Relaxed crystal structures

CaPd6Sb4 (P-6m2), relaxed in r2SCAN:
{"group": "P-6m2", "cell": {"a": 7.722, "c": 4.175}, "sites": [["Ca", "1a", 0, 0, 0], ["Pd", "3j", 0.5397, 0.4603, 0], ["Pd", "3k", 0.2032, 0.7968, 0.5], ["Sb", "1c", "1/3", "2/3", 0], ["Sb", "3k", 0.8131, 0.1869, 0.5]]}

MgPdSb (F-43m), relaxed in PBEsol:
{"group": "F-43m", "cell": {"a": 6.267}, "sites": [["Mg", "4a", 0, 0, 0], ["Pd", "4c", 0.25, 0.25, 0.25], ["Sb", "4b", 0.5, 0.5, 0.5]]}

Nd3Pd6Sb5 (Pmmn), relaxed in r2SCAN:
{"group": "Pmmn", "origin": 2, "cell": {"a": 4.451, "b": 13.444, "c": 10.215}, "sites": [["Nd", "2a", 0.25, 0.25, 0.243], ["Nd", "4e", 0.25, 0.5762, 0.2466], ["Pd", "2b", 0.25, 0.75, 0.0142], ["Pd", "2b", 0.25, 0.75, 0.477], ["Pd", "4e", 0.25, 0.0881, 0.9927], ["Pd", "4e", 0.25, 0.5683, 0.6064], ["Sb", "2a", 0.25, 0.25, 0.8349], ["Sb", "4e", 0.25, 0.1227, 0.5213], ["Sb", "4e", 0.25, 0.5864, 0.8616]]}
